Relaxed structures: ScP2S4I

In ScP2S4I, every I atom was replaced by Cl or Br. Each began in the structure of ScP2S4I, and the atoms and the lattice relaxed within its symmetry.

ScP2S4I (P4/mmm), unstable to distortion according to a learned potential, relaxed in r2SCAN (VASP):
{"group": "P4/mmm", "cell": {"a": 4.43, "c": 9.996}, "sites": [["I", "1a", 0, 0, 0], ["P", "2g", 0, 0, 0.2686], ["S", "4i", 0, 0.5, 0.3399], ["Sc", "1d", 0.5, 0.5, 0.5]]}

ScP2S4I (P4/mmm), unstable to distortion according to a learned potential, relaxed in PBEsol (Quantum ESPRESSO):
{"group": "P4/mmm", "cell": {"a": 4.387, "c": 9.942}, "sites": [["I", "1a", 0, 0, 0], ["P", "2g", 0, 0, 0.2684], ["S", "4i", 0, 0.5, 0.3415], ["Sc", "1d", 0.5, 0.5, 0.5]]}

ScP2S4Cl (P4/mmm), unstable to distortion according to a learned potential, relaxed in PBEsol (Quantum ESPRESSO):
{"group": "P4/mmm", "cell": {"a": 4.435, "c": 8.98}, "sites": [["Cl", "1a", 0, 0, 0], ["P", "2g", 0, 0, 0.261], ["S", "4i", 0, 0.5, 0.3258], ["Sc", "1d", 0.5, 0.5, 0.5]]}

ScP2S4Br (P4/mmm), unstable to distortion according to a learned potential, relaxed in PBEsol (Quantum ESPRESSO):
{"group": "P4/mmm", "cell": {"a": 4.402, "c": 9.475}, "sites": [["Br", "1a", 0, 0, 0], ["P", "2g", 0, 0, 0.2626], ["S", "4i", 0, 0.5, 0.3345], ["Sc", "1d", 0.5, 0.5, 0.5]]}
